Relaxed structures from a DFT study of Ni at the coincidence interface of Mo(110) with β-Si3N4(0001)

They can include metastable forms and reference structures, such as a clean host or a free molecule. Learned potentials proposed many of the starting structures, and made any amorphous part.

A slab (Mo90N64NiSi48), relaxed in r2SCAN with the first 43 atoms held:
203
Lattice="0 7.7175 0 -13.6428 0 0 0 0 36.51" pbc="T T F"
N -2.222 1.028 15.489
N -11.529 1.501 15.456
N -6.637 1.457 15.515
Si -1.19 2.458 15.539
N -9.056 4.964 15.523
N -4.761 5.199 15.489
N -13.46 5.405 15.544
Si -8.401 1.648 15.637
Si -4.013 3.615 15.604
N -2.261 3.849 15.639
Si -1.586 5.47 15.646
Si -10.848 7.625 15.613
Si -7.99 6.339 15.655
N -9.079 0.025 15.752
Si -12.052 2.371 16.849
Si -2.784 0.249 16.934
Si -5.623 1.343 16.92
N -0.108 2.521 16.851
Si -5.175 6.053 16.932
N -4.514 7.683 16.855
N -8.998 2.539 17.006
N -4.45 2.666 16.996
N -11.335 4.028 17.02
Si -9.538 4.213 17.011
Si -12.49 5.491 16.966
N -6.906 6.341 17.044
N -11.491 6.929 17.059
N -2.11 6.243 17.164
Mo -10.009 7.399 18.808
Mo -0.08 2.378 18.908
Mo -10.734 2.497 18.911
Mo -8.019 2.453 18.875
Mo -2.741 2.455 18.899
Mo -0.84 5.131 18.929
Mo -3.559 5.167 18.913
Mo -12.633 7.645 18.93
Mo -7.268 7.608 18.887
Mo -5.392 2.706 18.978
Mo -6.336 5.132 18.998
Mo -1.684 7.586 19.049
Mo -4.545 7.692 19.109
Mo -11.815 4.852 19.179
Mo -9.018 5.067 19.243
N -2.381 4.379 6.594
N -9.095 0.04 6.713
N -1.952 7.652 6.705
N -11.561 1.428 6.9
Ni -0.944 1.421 6.932
N -6.639 1.49 6.888
Si -0.87 3.556 6.904
N -9.144 4.956 6.918
N -4.998 5.343 6.862
Si -8.217 1.498 7.144
Si -3.993 4.112 7.092
N -0.063 5.136 7.082
Si -1.628 5.985 7.061
Si -10.786 0.047 7.153
Si -8.271 6.278 7.159
N -4.587 0.081 8.241
Si -5.595 1.513 8.209
Si -2.831 0.096 8.276
Si -12.068 2.276 8.261
N -0.216 2.545 8.315
N -4.426 2.887 8.252
N -11.401 3.895 8.263
Si -9.64 4.093 8.271
Si -12.48 5.264 8.335
Si -5.344 6.185 8.252
N -11.39 6.687 8.349
N -8.937 2.455 8.363
N -7.11 6.413 8.396
N -2.263 6.223 8.634
N -2.28 1.004 9.722
N -6.585 1.537 9.749
N -9.129 0.035 9.769
N -11.656 1.427 9.767
Si -8.352 1.654 9.824
Si -1.262 2.413 9.755
Si -4.049 3.709 9.777
N -2.277 3.83 9.787
N -9.123 4.892 9.792
N -13.424 5.337 9.834
N -4.874 5.278 9.755
Si -10.898 7.564 9.833
Si -1.56 5.424 9.916
Si -8.086 6.315 9.85
N -4.57 0.012 11.194
Si -2.806 0.182 11.19
Si -5.605 1.443 11.188
Si -12.131 2.284 11.197
N -0.251 2.423 11.194
N -4.539 2.845 11.211
N -11.397 3.886 11.231
Si -9.636 4.074 11.236
Si -5.303 6.124 11.204
N -8.87 2.482 11.257
Si -12.436 5.305 11.26
N -7.075 6.318 11.263
N -2.053 6.308 11.324
N -11.374 6.719 11.269
N -2.286 1.028 12.635
N -11.611 1.446 12.636
N -6.6 1.471 12.645
Si -1.235 2.444 12.644
N -4.818 5.257 12.645
N -9.092 0.034 12.727
Si -8.361 1.641 12.705
Si -4.035 3.673 12.671
N -2.274 3.863 12.696
N -9.108 4.915 12.676
N -13.426 5.343 12.706
Si -1.558 5.47 12.749
Si -8.049 6.327 12.722
Si -10.85 7.576 12.707
N -4.565 0.001 14.108
Si -2.804 0.193 14.077
Si -5.61 1.427 14.084
Si -12.104 2.323 14.051
N -8.862 2.484 14.147
N -0.224 2.45 14.064
N -4.526 2.812 14.112
N -11.38 3.931 14.145
Si -9.605 4.088 14.128
Si -12.424 5.351 14.129
Si -5.283 6.103 14.092
N -7.044 6.316 14.153
N -2.077 6.308 14.18
N -11.358 6.757 14.163
Mo -11.741 1.157 21.085
Mo -9.005 1.202 21.11
Mo -1.759 3.776 21.105
Mo -13.568 6.318 21.148
Mo -6.294 1.241 21.184
Mo -3.562 1.245 21.162
Mo -0.847 1.193 21.208
Mo -12.669 3.71 21.193
Mo -7.19 3.77 21.232
Mo -4.474 3.813 21.184
Mo -10.841 6.347 21.191
Mo -2.662 6.338 21.179
Mo -8.094 6.413 21.231
Mo -5.404 6.361 21.187
Mo -9.903 3.725 21.252
Mo -13.573 2.464 23.394
Mo -10.84 2.468 23.404
Mo -8.106 2.479 23.422
Mo -5.373 2.493 23.407
Mo -2.656 2.498 23.402
Mo -11.759 5.054 23.41
Mo -9.029 5.063 23.431
Mo -6.299 5.059 23.419
Mo -3.564 5.067 23.401
Mo -0.835 5.051 23.394
Mo -12.655 7.618 23.407
Mo -9.943 7.636 23.399
Mo -7.205 7.642 23.4
Mo -4.473 7.64 23.413
Mo -1.747 7.632 23.392
Mo -11.754 1.196 25.629
Mo -9.023 1.2 25.642
Mo -6.293 1.205 25.641
Mo -3.562 1.203 25.629
Mo -0.836 1.2 25.624
Mo -12.661 3.769 25.632
Mo -9.934 3.77 25.634
Mo -7.202 3.774 25.643
Mo -4.473 3.777 25.641
Mo -1.744 3.772 25.627
Mo -13.573 6.344 25.63
Mo -10.843 6.346 25.643
Mo -8.115 6.35 25.645
Mo -2.653 6.346 25.633
Mo -5.383 6.354 25.639
Mo -13.571 2.485 27.871
Mo -10.844 2.488 27.879
Mo -8.116 2.487 27.879
Mo -5.381 2.486 27.879
Mo -2.653 2.485 27.873
Mo -11.754 5.058 27.874
Mo -9.023 5.062 27.883
Mo -6.294 5.059 27.88
Mo -3.564 5.058 27.875
Mo -0.836 5.058 27.875
Mo -12.663 7.632 27.875
Mo -9.937 7.632 27.878
Mo -7.204 7.634 27.881
Mo -4.475 7.63 27.877
Mo -1.748 7.631 27.874
Mo -11.757 1.201 30.003
Mo -9.026 1.203 30.006
Mo -6.294 1.199 30.003
Mo -3.562 1.202 30.005
Mo -0.837 1.202 30.004
Mo -12.661 3.774 30.005
Mo -9.937 3.772 30.005
Mo -7.202 3.774 30.004
Mo -4.47 3.774 30.003
Mo -1.743 3.774 29.999
Mo -13.573 6.345 30.002
Mo -10.844 6.348 30.007
Mo -8.117 6.344 30.005
Mo -5.384 6.346 30.004
Mo -2.655 6.347 30.001

A slab (Mo90N64NiSi48), relaxed in r2SCAN with the first 43 atoms held:
203
Lattice="0 7.7175 0 -13.6428 0 0 0 0 36.51" pbc="T T F"
N -2.222 1.028 15.489
N -11.529 1.501 15.456
N -6.637 1.457 15.515
Si -1.19 2.458 15.539
N -9.056 4.964 15.523
N -4.761 5.199 15.489
N -13.46 5.405 15.544
Si -8.401 1.648 15.637
Si -4.013 3.615 15.604
N -2.261 3.849 15.639
Si -1.586 5.47 15.646
Si -10.848 7.625 15.613
Si -7.99 6.339 15.655
N -9.079 0.025 15.752
Si -12.052 2.371 16.849
Si -2.784 0.249 16.934
Si -5.623 1.343 16.92
N -0.108 2.521 16.851
Si -5.175 6.053 16.932
N -4.514 7.683 16.855
N -8.998 2.539 17.006
N -4.45 2.666 16.996
N -11.335 4.028 17.02
Si -9.538 4.213 17.011
Si -12.49 5.491 16.966
N -6.906 6.341 17.044
N -11.491 6.929 17.059
N -2.11 6.243 17.164
Mo -10.009 7.399 18.808
Mo -0.08 2.378 18.908
Mo -10.734 2.497 18.911
Mo -8.019 2.453 18.875
Mo -2.741 2.455 18.899
Mo -0.84 5.131 18.929
Mo -3.559 5.167 18.913
Mo -12.633 7.645 18.93
Mo -7.268 7.608 18.887
Mo -5.392 2.706 18.978
Mo -6.336 5.132 18.998
Mo -1.684 7.586 19.049
Mo -4.545 7.692 19.109
Mo -11.815 4.852 19.179
Mo -9.018 5.067 19.243
N -2.447 3.623 6.487
N -9.203 0.042 6.735
N -1.921 0.322 6.784
Ni -0.111 0.901 6.892
N -11.841 1.323 6.929
N -6.709 1.439 6.923
N -9.15 4.935 6.916
N -4.856 5.221 6.887
Si -11.031 7.558 6.865
Si -3.968 3.886 7.061
Si -8.293 1.442 7.163
N -0.099 5.174 7.176
Si -8.348 6.305 7.153
Si -1.08 3.752 7.314
Si -1.096 6.618 7.282
N -4.618 0.025 8.215
Si -5.66 1.451 8.233
Si -5.331 6.105 8.206
Si -2.893 0.157 8.278
Si -12.056 2.284 8.294
N -0.242 2.553 8.286
N -4.517 2.804 8.323
N -11.392 3.879 8.271
Si -9.621 4.082 8.272
N -8.993 2.426 8.377
Si -12.426 5.258 8.398
N -7.112 6.366 8.352
N -11.411 6.668 8.373
N -2.142 6.312 8.579
N -2.315 1.032 9.732
N -2.271 3.849 9.685
N -9.123 0.008 9.774
N -11.653 1.423 9.771
N -6.617 1.492 9.776
Si -8.38 1.624 9.832
Si -1.264 2.403 9.761
Si -4.095 3.686 9.761
N -9.113 4.874 9.794
N -4.857 5.274 9.752
Si -8.071 6.297 9.828
Si -10.892 7.545 9.793
N -13.423 5.31 9.864
Si -1.554 5.449 9.903
N -4.575 0.011 11.192
Si -2.822 0.191 11.195
Si -5.618 1.437 11.195
Si -12.122 2.279 11.2
N -0.254 2.413 11.189
N -4.54 2.841 11.218
N -11.396 3.884 11.238
Si -9.631 4.066 11.236
Si -5.304 6.12 11.194
N -8.882 2.469 11.264
Si -12.426 5.309 11.281
N -7.07 6.302 11.254
N -2.063 6.312 11.311
N -11.373 6.722 11.264
N -2.287 1.026 12.637
N -11.614 1.443 12.639
Si -1.236 2.441 12.643
N -4.813 5.26 12.643
N -9.089 0.028 12.731
N -6.602 1.471 12.655
Si -8.365 1.635 12.709
Si -4.04 3.675 12.669
N -2.274 3.863 12.667
N -9.105 4.909 12.676
N -13.428 5.346 12.714
Si -1.558 5.472 12.742
Si -8.046 6.321 12.713
Si -10.847 7.571 12.699
N -4.565 0.001 14.109
Si -2.806 0.19 14.08
Si -5.609 1.429 14.086
Si -12.103 2.323 14.051
N -0.226 2.451 14.062
N -4.522 2.813 14.113
N -11.381 3.932 14.147
Si -9.604 4.087 14.127
Si -12.422 5.353 14.134
Si -5.285 6.103 14.09
N -8.864 2.482 14.15
N -7.043 6.314 14.15
N -2.079 6.305 14.176
N -11.357 6.757 14.163
Mo -11.741 1.158 21.085
Mo -9.004 1.202 21.11
Mo -1.758 3.776 21.105
Mo -13.568 6.318 21.148
Mo -6.294 1.241 21.184
Mo -3.562 1.245 21.162
Mo -0.847 1.194 21.208
Mo -12.668 3.71 21.194
Mo -7.189 3.77 21.232
Mo -4.474 3.814 21.184
Mo -10.841 6.347 21.191
Mo -2.661 6.339 21.179
Mo -8.093 6.414 21.231
Mo -5.403 6.361 21.187
Mo -9.902 3.726 21.252
Mo -13.573 2.465 23.394
Mo -10.839 2.469 23.404
Mo -8.106 2.48 23.422
Mo -5.372 2.493 23.407
Mo -2.655 2.499 23.402
Mo -11.758 5.055 23.41
Mo -9.028 5.064 23.431
Mo -6.298 5.06 23.419
Mo -3.564 5.068 23.401
Mo -0.835 5.052 23.394
Mo -12.654 7.619 23.407
Mo -9.943 7.637 23.399
Mo -7.205 7.643 23.4
Mo -4.472 7.64 23.413
Mo -1.747 7.633 23.392
Mo -11.753 1.197 25.629
Mo -9.022 1.201 25.642
Mo -6.293 1.206 25.641
Mo -3.561 1.204 25.63
Mo -0.835 1.202 25.624
Mo -12.66 3.77 25.632
Mo -9.934 3.771 25.634
Mo -7.201 3.776 25.643
Mo -4.472 3.778 25.641
Mo -1.744 3.773 25.627
Mo -13.573 6.345 25.63
Mo -10.842 6.347 25.643
Mo -2.652 6.347 25.633
Mo -8.115 6.351 25.645
Mo -5.382 6.355 25.639
Mo -13.57 2.486 27.871
Mo -10.843 2.49 27.879
Mo -8.115 2.489 27.88
Mo -5.38 2.487 27.879
Mo -2.652 2.486 27.873
Mo -11.753 5.059 27.874
Mo -9.022 5.064 27.883
Mo -6.293 5.06 27.88
Mo -3.564 5.06 27.875
Mo -0.836 5.06 27.875
Mo -12.662 7.634 27.875
Mo -9.936 7.633 27.878
Mo -7.203 7.635 27.881
Mo -4.474 7.631 27.877
Mo -1.747 7.632 27.874
Mo -11.755 1.203 30.003
Mo -9.025 1.204 30.006
Mo -6.293 1.201 30.003
Mo -3.561 1.203 30.005
Mo -0.836 1.204 30.004
Mo -12.66 3.776 30.005
Mo -9.936 3.774 30.005
Mo -7.201 3.776 30.004
Mo -4.469 3.775 30.003
Mo -1.741 3.776 29.999
Mo -13.572 6.346 30.002
Mo -10.843 6.35 30.007
Mo -8.116 6.346 30.005
Mo -5.383 6.348 30.004
Mo -2.654 6.349 30.001

A slab (Mo89N64NiSi48), relaxed in r2SCAN with the first 43 atoms held:
202
Lattice="0 7.7175 0 -13.6428 0 0 0 0 36.51" pbc="T T F"
N -2.222 1.028 15.489
N -11.529 1.501 15.456
N -6.637 1.457 15.515
Si -1.19 2.458 15.539
N -9.056 4.964 15.523
N -4.761 5.199 15.489
N -13.46 5.405 15.544
Si -8.401 1.648 15.637
Si -4.013 3.615 15.604
N -2.261 3.849 15.639
Si -1.586 5.47 15.646
Si -10.848 7.625 15.613
Si -7.99 6.339 15.655
N -9.079 0.025 15.752
Si -12.052 2.371 16.849
Si -2.784 0.249 16.934
Si -5.623 1.343 16.92
N -0.108 2.521 16.851
Si -5.175 6.053 16.932
N -4.514 7.683 16.855
N -8.998 2.539 17.006
N -4.45 2.666 16.996
N -11.335 4.028 17.02
Si -9.538 4.213 17.011
Si -12.49 5.491 16.966
N -6.906 6.341 17.044
N -11.491 6.929 17.059
N -2.11 6.243 17.164
Mo -10.009 7.399 18.808
Mo -0.08 2.378 18.908
Mo -10.734 2.497 18.911
Mo -8.019 2.453 18.875
Mo -2.741 2.455 18.899
Mo -0.84 5.131 18.929
Mo -3.559 5.167 18.913
Mo -12.633 7.645 18.93
Mo -7.268 7.608 18.887
Mo -5.392 2.706 18.978
Mo -6.336 5.132 18.998
Mo -1.684 7.586 19.049
Mo -4.545 7.692 19.109
Mo -11.815 4.852 19.179
Mo -9.018 5.067 19.243
N -2.411 3.796 6.496
N -9.098 0.029 6.713
N -1.874 0.229 6.808
N -11.559 1.438 6.895
N -6.641 1.446 6.903
N -9.151 4.947 6.907
N -4.888 5.223 6.892
Si -10.787 0.059 7.145
Si -8.218 1.484 7.145
Si -3.954 3.922 7.078
N -0.086 5.213 7.13
Si -8.27 6.264 7.15
Si -1.349 6.432 7.174
Si -0.993 3.718 7.252
N -4.594 0.026 8.236
Si -5.61 1.453 8.236
Si -12.1 2.283 8.239
Si -5.301 6.111 8.23
Si -2.849 0.13 8.269
N -0.218 2.624 8.312
N -4.471 2.808 8.322
N -11.401 3.899 8.256
Si -9.633 4.082 8.263
N -11.387 6.699 8.35
N -8.933 2.448 8.364
Si -12.442 5.278 8.379
N -7.088 6.367 8.372
N -2.234 6.223 8.601
N -2.277 1.004 9.722
Si -1.247 2.401 9.744
N -2.271 3.824 9.748
N -9.125 0.025 9.761
N -11.676 1.431 9.753
N -6.597 1.494 9.769
Si -8.354 1.641 9.827
Si -4.068 3.679 9.781
N -9.122 4.884 9.785
N -4.857 5.258 9.765
N -13.419 5.354 9.848
Si -8.071 6.301 9.833
Si -10.896 7.575 9.832
Si -1.565 5.426 9.913
N -4.567 0.004 11.195
Si -2.807 0.184 11.187
Si -5.607 1.429 11.198
Si -12.132 2.286 11.191
N -0.252 2.418 11.191
N -4.537 2.831 11.228
N -11.397 3.889 11.229
Si -9.633 4.071 11.231
Si -5.298 6.115 11.199
N -8.873 2.477 11.257
Si -12.432 5.311 11.273
N -7.071 6.307 11.255
N -2.06 6.304 11.318
N -11.371 6.725 11.268
N -2.283 1.023 12.634
N -11.609 1.448 12.632
Si -1.236 2.44 12.641
N -4.817 5.254 12.648
N -9.09 0.032 12.725
N -6.601 1.466 12.653
Si -8.361 1.639 12.706
Si -4.037 3.67 12.676
N -2.274 3.861 12.685
N -9.107 4.912 12.673
N -13.427 5.346 12.71
Si -1.56 5.468 12.746
Si -8.046 6.323 12.715
Si -10.847 7.578 12.706
Si -12.103 2.324 14.05
N -4.565 0 14.108
Si -2.805 0.191 14.077
Si -5.609 1.426 14.087
N -0.224 2.45 14.062
N -8.862 2.483 14.147
N -4.523 2.81 14.117
N -11.38 3.932 14.144
Si -9.604 4.088 14.126
Si -12.423 5.352 14.132
Si -5.284 6.102 14.091
N -7.044 6.314 14.151
N -2.078 6.306 14.178
N -11.358 6.758 14.162
Mo -11.74 1.159 21.086
Mo -9.004 1.203 21.112
Mo -1.757 3.776 21.106
Mo -13.568 6.318 21.147
Mo -6.293 1.243 21.183
Mo -3.562 1.245 21.164
Mo -0.846 1.194 21.209
Mo -12.668 3.712 21.194
Mo -7.188 3.771 21.232
Mo -4.473 3.815 21.183
Mo -10.84 6.349 21.189
Mo -2.66 6.338 21.18
Mo -8.093 6.414 21.23
Mo -5.405 6.362 21.187
Mo -9.901 3.728 21.254
Mo -13.571 2.467 23.396
Mo -10.84 2.471 23.404
Mo -8.105 2.48 23.419
Mo -5.372 2.494 23.411
Mo -2.654 2.501 23.403
Mo -11.758 5.055 23.41
Mo -9.03 5.065 23.427
Mo -6.298 5.061 23.419
Mo -3.561 5.069 23.397
Mo -0.834 5.053 23.395
Mo -12.653 7.62 23.409
Mo -9.942 7.636 23.4
Mo -7.202 7.646 23.403
Mo -4.47 7.643 23.411
Mo -1.744 7.633 23.392
Mo -11.753 1.198 25.629
Mo -9.025 1.205 25.639
Mo -6.292 1.209 25.642
Mo -3.557 1.204 25.627
Mo -0.833 1.203 25.624
Mo -12.657 3.772 25.633
Mo -9.927 3.769 25.64
Mo -7.203 3.781 25.639
Mo -4.467 3.784 25.633
Mo -1.742 3.773 25.628
Mo -13.573 6.346 25.631
Mo -10.842 6.349 25.645
Mo -8.117 6.35 25.638
Mo -5.379 6.354 25.634
Mo -2.657 6.352 25.638
Mo -5.362 2.517 27.839
Mo -7.219 7.611 27.842
Mo -13.569 2.486 27.876
Mo -10.837 2.495 27.879
Mo -8.084 2.475 27.895
Mo -2.656 2.481 27.875
Mo -11.749 5.064 27.875
Mo -9.017 5.064 27.886
Mo -6.291 5.062 27.882
Mo -3.565 5.065 27.877
Mo -0.836 5.058 27.876
Mo -12.662 7.637 27.88
Mo -9.929 7.643 27.88
Mo -4.503 7.649 27.893
Mo -1.75 7.631 27.874
Ni -6.292 1.205 29.803
Mo -11.741 1.206 30.01
Mo -9.044 1.234 30.002
Mo -3.543 1.179 30.001
Mo -0.849 1.203 30.01
Mo -12.653 3.764 30.003
Mo -9.911 3.776 30.002
Mo -7.224 3.797 30
Mo -4.503 3.755 29.976
Mo -1.754 3.768 29.987
Mo -5.357 6.329 29.998
Mo -13.576 6.361 29.999
Mo -10.828 6.361 29.995
Mo -8.079 6.37 29.977
Mo -2.678 6.351 29.997

A slab (Mo90N64NiSi48), relaxed in r2SCAN with the first 43 atoms held:
203
Lattice="0 7.7175 0 -13.6428 0 0 0 0 36.51" pbc="T T F"
N -2.222 1.028 15.489
N -11.529 1.501 15.456
N -6.637 1.457 15.515
Si -1.19 2.458 15.539
N -9.056 4.964 15.523
N -4.761 5.199 15.489
N -13.46 5.405 15.544
Si -8.401 1.648 15.637
Si -4.013 3.615 15.604
N -2.261 3.849 15.639
Si -1.586 5.47 15.646
Si -10.848 7.625 15.613
Si -7.99 6.339 15.655
N -9.079 0.025 15.752
Si -12.052 2.371 16.849
Si -2.784 0.249 16.934
Si -5.623 1.343 16.92
N -0.108 2.521 16.851
Si -5.175 6.053 16.932
N -4.514 7.683 16.855
N -8.998 2.539 17.006
N -4.45 2.666 16.996
N -11.335 4.028 17.02
Si -9.538 4.213 17.011
Si -12.49 5.491 16.966
N -6.906 6.341 17.044
N -11.491 6.929 17.059
N -2.11 6.243 17.164
Mo -10.009 7.399 18.808
Mo -0.08 2.378 18.908
Mo -10.734 2.497 18.911
Mo -8.019 2.453 18.875
Mo -2.741 2.455 18.899
Mo -0.84 5.131 18.929
Mo -3.559 5.167 18.913
Mo -12.633 7.645 18.93
Mo -7.268 7.608 18.887
Mo -5.392 2.706 18.978
Mo -6.336 5.132 18.998
Mo -1.684 7.586 19.049
Mo -4.545 7.692 19.109
Mo -11.815 4.852 19.179
Mo -9.018 5.067 19.243
N -2.411 3.796 6.497
N -9.098 0.029 6.713
N -1.874 0.23 6.808
N -11.558 1.438 6.895
N -6.641 1.445 6.903
N -9.151 4.947 6.907
N -4.888 5.223 6.893
Si -10.787 0.058 7.145
Si -8.218 1.483 7.145
Si -3.954 3.922 7.079
N -0.086 5.214 7.13
Si -8.27 6.264 7.15
Si -1.349 6.432 7.174
Si -0.993 3.718 7.252
N -4.594 0.026 8.236
Si -5.61 1.453 8.236
Si -12.1 2.283 8.239
Si -5.301 6.111 8.23
Si -2.848 0.13 8.269
N -0.218 2.624 8.312
N -4.47 2.808 8.322
N -11.401 3.899 8.256
Si -9.633 4.082 8.263
N -11.387 6.699 8.35
N -8.933 2.447 8.364
Si -12.441 5.278 8.379
N -7.088 6.367 8.372
N -2.233 6.223 8.601
N -2.277 1.004 9.722
Si -1.247 2.401 9.744
N -2.271 3.824 9.748
N -9.125 0.025 9.761
N -11.676 1.431 9.753
N -6.597 1.494 9.769
Si -8.353 1.641 9.827
Si -4.068 3.679 9.781
N -9.122 4.884 9.785
N -4.857 5.258 9.765
N -13.419 5.354 9.848
Si -8.071 6.301 9.833
Si -10.896 7.575 9.832
Si -1.565 5.426 9.913
N -4.567 0.004 11.195
Si -2.807 0.184 11.187
Si -5.607 1.429 11.199
Si -12.132 2.286 11.191
N -0.251 2.418 11.191
N -4.537 2.831 11.228
N -11.397 3.889 11.229
Si -9.633 4.071 11.231
Si -5.298 6.115 11.199
N -8.873 2.477 11.257
Si -12.432 5.311 11.273
N -7.071 6.307 11.256
N -2.06 6.304 11.318
N -11.371 6.725 11.268
N -2.283 1.023 12.634
N -11.609 1.448 12.632
Si -1.236 2.44 12.641
N -4.817 5.254 12.648
N -9.09 0.032 12.725
N -6.601 1.466 12.653
Si -8.361 1.639 12.706
Si -4.037 3.67 12.676
N -2.274 3.861 12.685
N -9.107 4.912 12.673
N -13.427 5.346 12.71
Si -1.56 5.468 12.746
Si -8.046 6.323 12.715
Si -10.847 7.578 12.707
Si -12.103 2.324 14.05
N -4.565 0 14.109
Si -2.805 0.191 14.077
Si -5.609 1.426 14.087
N -0.224 2.45 14.062
N -8.862 2.483 14.147
N -4.523 2.81 14.117
N -11.38 3.932 14.144
Si -9.604 4.088 14.126
Si -12.423 5.352 14.132
Si -5.284 6.102 14.091
N -7.044 6.315 14.151
N -2.078 6.306 14.178
N -11.358 6.758 14.162
Mo -11.741 1.158 21.085
Mo -9.004 1.202 21.111
Mo -1.758 3.776 21.104
Mo -13.568 6.318 21.148
Mo -6.294 1.241 21.185
Mo -3.563 1.245 21.162
Mo -0.847 1.194 21.208
Mo -12.668 3.71 21.194
Mo -7.189 3.77 21.233
Mo -4.474 3.814 21.185
Mo -10.841 6.347 21.19
Mo -2.661 6.339 21.179
Mo -8.093 6.414 21.231
Mo -5.404 6.361 21.187
Mo -9.901 3.726 21.252
Mo -13.573 2.465 23.395
Mo -10.839 2.47 23.406
Mo -8.104 2.481 23.423
Mo -5.373 2.492 23.408
Mo -2.656 2.498 23.404
Mo -11.757 5.057 23.409
Mo -9.028 5.065 23.432
Mo -6.299 5.059 23.421
Mo -3.565 5.065 23.4
Mo -0.835 5.05 23.395
Mo -12.654 7.621 23.407
Mo -9.941 7.64 23.398
Mo -7.204 7.643 23.401
Mo -4.472 7.639 23.414
Mo -1.748 7.631 23.391
Mo -11.755 1.199 25.63
Mo -9.023 1.202 25.643
Mo -6.293 1.206 25.644
Mo -3.564 1.205 25.628
Mo -0.836 1.2 25.622
Mo -12.659 3.771 25.629
Mo -9.931 3.77 25.632
Mo -7.201 3.775 25.646
Mo -4.472 3.776 25.642
Mo -1.742 3.77 25.628
Mo -13.573 6.344 25.624
Mo -10.844 6.347 25.644
Mo -2.651 6.346 25.634
Mo -8.115 6.352 25.647
Mo -5.382 6.353 25.641
Mo -11.742 5.081 27.845
Mo -1.758 7.61 27.846
Mo -13.57 2.486 27.88
Mo -10.846 2.496 27.881
Mo -8.117 2.494 27.882
Mo -5.379 2.482 27.881
Mo -2.65 2.479 27.875
Mo -3.559 5.043 27.874
Mo -9.022 5.071 27.88
Mo -6.291 5.058 27.885
Mo -0.832 5.056 27.872
Mo -12.666 7.636 27.872
Mo -9.941 7.649 27.878
Mo -7.206 7.636 27.886
Mo -4.474 7.624 27.876
Mo -9.04 1.215 30.009
Mo -6.295 1.202 30.005
Mo -3.561 1.194 30.009
Mo -0.873 1.156 30.024
Mo -12.624 3.821 30.026
Mo -9.936 3.781 30.008
Mo -7.199 3.774 30.005
Mo -4.455 3.764 30.006
Mo -1.729 3.76 30.047
Mo -13.572 6.346 30.009
Mo -8.12 6.349 30.004
Mo -5.379 6.344 30.003
Mo -2.65 6.33 29.992
Mo -10.847 6.368 29.998
Mo -11.768 1.218 30.053
Ni -13.568 2.486 31.758
